Relaxed structures from a DFT study of an adlayer of cod on Ir(111)

They can include metastable forms and reference structures, such as a clean host or a free molecule. Learned potentials proposed many of the starting structures, and made any amorphous part.

A slab (C40H60Ir96), relaxed in rev-vdW-DF2 with the first 64 atoms held:
196
Lattice="10.9144 0 0 -5.4572 9.4522 0 0 0 30" pbc="T T F"
Ir 1.364 0.788 6
Ir 4.093 0.788 6
Ir 6.822 0.788 6
Ir 9.55 0.788 6
Ir 0 3.151 6
Ir 2.729 3.151 6
Ir 5.457 3.151 6
Ir 8.186 3.151 6
Ir -1.364 5.514 6
Ir 1.364 5.514 6
Ir 4.093 5.514 6
Ir 6.822 5.514 6
Ir -2.729 7.877 6
Ir 0 7.877 6
Ir 2.729 7.877 6
Ir 5.457 7.877 6
Ir 0 0 8.228
Ir 2.729 0 8.228
Ir 5.457 0 8.228
Ir 8.186 0 8.228
Ir -1.364 2.363 8.228
Ir 1.364 2.363 8.228
Ir 4.093 2.363 8.228
Ir 6.822 2.363 8.228
Ir -2.729 4.726 8.228
Ir 0 4.726 8.228
Ir 2.729 4.726 8.228
Ir 5.457 4.726 8.228
Ir -4.093 7.089 8.228
Ir -1.364 7.089 8.228
Ir 1.364 7.089 8.228
Ir 4.093 7.089 8.228
Ir 0 1.575 10.456
Ir 2.729 1.575 10.456
Ir 5.457 1.575 10.456
Ir 8.186 1.575 10.456
Ir -1.364 3.938 10.456
Ir 1.364 3.938 10.456
Ir 4.093 3.938 10.456
Ir 6.822 3.938 10.456
Ir -2.729 6.301 10.456
Ir 0 6.301 10.456
Ir 2.729 6.301 10.456
Ir 5.457 6.301 10.456
Ir -4.093 8.665 10.456
Ir -1.364 8.665 10.456
Ir 1.364 8.665 10.456
Ir 4.093 8.665 10.456
Ir 1.364 0.788 12.684
Ir 4.093 0.788 12.684
Ir 6.822 0.788 12.684
Ir 9.55 0.788 12.684
Ir 0 3.151 12.684
Ir 2.729 3.151 12.684
Ir 5.457 3.151 12.684
Ir 8.186 3.151 12.684
Ir -1.364 5.514 12.684
Ir 1.364 5.514 12.684
Ir 4.093 5.514 12.684
Ir 6.822 5.514 12.684
Ir -2.729 7.877 12.684
Ir 0 7.877 12.684
Ir 2.729 7.877 12.684
Ir 5.457 7.877 12.684
Ir 5.456 0.004 14.912
Ir 6.82 2.331 14.909
Ir 9.545 2.344 14.892
Ir 1.366 2.37 14.885
Ir 4.108 2.369 14.908
Ir -2.724 4.744 14.883
Ir 0.009 4.746 14.908
Ir 2.726 4.728 14.899
Ir 5.445 4.729 14.925
Ir -4.082 7.099 14.938
Ir -1.351 7.09 14.939
Ir 1.357 7.082 14.915
Ir 4.116 7.08 14.906
Ir -5.442 9.429 14.91
Ir -2.723 9.439 14.92
Ir 2.738 9.436 14.904
Ir 0.026 1.581 17.033
Ir 2.697 1.608 17.013
Ir -1.359 3.901 17.019
Ir 6.856 3.892 16.987
Ir 2.772 6.294 17.044
Ir 1.336 8.661 17.048
Ir -2.692 6.244 17.12
Ir 4.089 8.635 17.105
Ir -1.377 8.712 17.131
Ir 8.243 1.544 17.226
Ir 5.486 1.595 17.221
Ir 4.037 3.935 17.179
Ir 1.323 3.965 17.17
Ir 5.524 6.294 17.226
Ir -4.078 8.695 17.241
Ir 0.061 6.341 17.306
H 6.04 3.361 18.992
H 7.7 3.688 19.139
C -3.083 5.83 19.145
C -1.945 9.191 19.135
C 8.459 0.774 19.235
C 5.338 2.532 19.213
C 4.02 3.233 19.237
C 1.075 4.496 19.227
C 6.344 5.965 19.224
C 3.779 8.96 19.15
H 3.694 0.815 19.259
H 3.158 2.554 19.332
H 5.951 4.955 19.269
C -3.381 8.872 19.305
H 7.404 0.527 19.405
H 2.109 4.793 19.392
C 0.257 5.722 19.422
H 4.807 9.14 19.43
H 3.395 6.902 19.536
H 0.966 1.177 19.649
H 0.021 2.724 19.553
H -1.652 4.242 19.583
H -0.798 5.53 19.565
H 2.061 7.976 19.613
H -0.003 8.597 19.606
C 8.202 4.489 19.712
H -2.552 6.588 19.722
H -3.462 7.862 19.671
H 3.62 5.231 19.881
C 3.103 7.882 19.938
H -1.193 7.382 20.013
H 5.627 7.778 20.034
C -1.002 8.45 20.043
C 0.715 3.345 20.136
C 1.303 0.324 20.242
H 8.932 2.637 20.215
H 1.617 2.758 20.28
C 4.015 4.31 20.32
H 5.971 0.876 20.431
H 10.106 1.386 20.367
C 9.037 1.577 20.377
C 5.754 6.759 20.364
C 5.939 1.964 20.513
H 6.979 2.254 20.47
H 5.061 4.511 20.525
H 4.744 6.4 20.465
H 0.88 7.476 20.509
H -5.053 9.273 20.604
C 0.814 6.415 20.679
H 1.836 6.066 20.777
H 6.62 4.415 21.096
H 2.826 1.464 21.22
C 7.709 4.342 21.152
H 4.359 0.611 21.27
H -0.834 4.249 21.304
C 1.955 0.869 21.527
H 7.904 3.334 21.484
C -0.007 3.561 21.494
C 3.111 7.815 21.533
C -0.957 9.015 21.465
H 7.593 0.628 21.7
H -0.462 2.598 21.734
C 3.386 4.133 21.72
C 8.521 1.208 21.799
H 2.895 3.16 21.828
H 3.196 6.753 21.793
C 6.245 6.84 21.848
H 2.093 8.1 21.842
H 2.585 4.853 21.853
H 0.068 8.919 21.851
H 1.229 1.566 21.96
H 4.361 1.965 22.028
C 5.42 2.23 21.982
H -0.937 6.279 21.98
C 0.156 6.337 22.091
H 6.233 7.908 22.076
C -2.786 5.216 22.271
H 8.256 2.108 22.371
H 5.412 6.419 22.433
C 4 8.544 22.501
C 9.442 0.414 22.645
H 5.928 1.454 22.574
C -3.485 6.306 22.563
H 0.342 7.302 22.573
C -1.921 8.723 22.554
C -3.087 9.375 22.603
C 5.461 3.473 22.826
C 0.637 4.013 22.761
C 4.406 4.295 22.809
H -2.018 4.858 22.962
C 0.645 5.311 23.063
H 4.555 7.943 23.216
H 10.025 0.905 23.431
H -1.608 8.077 23.375
H 1.041 3.269 23.456
H 4.294 5.098 23.544
H -3.284 6.822 23.505
H -3.76 9.245 23.457
H 6.263 3.593 23.559
H 1.051 5.659 24.019
